Relaxed surfaces of BMg2Ga (P-3m1)

Miller indices refer to the conventional cell with roughly a = 3.0 Å, c = 15.1 Å. A slab's termination, or an adsorbate's site, needn't be the most stable one. Unless it was free, the lattice is the bulk crystal's, which may come from another functional.

A (0001) slab (2 B, 2 Ga and 4 Mg atoms), relaxed in r2SCAN:
8
Lattice="3.1393 0 0 -1.5697 2.7187 0 0 0 26.5831" pbc="T T F"
Mg 0 1.812 7.019
Ga 1.57 0.906 9.321
Mg 0 0 11.625
B 1.57 0.906 13.295
B 0 1.812 13.288
Mg 0 0 14.959
Ga 0 1.812 17.262
Mg 1.57 0.906 19.565
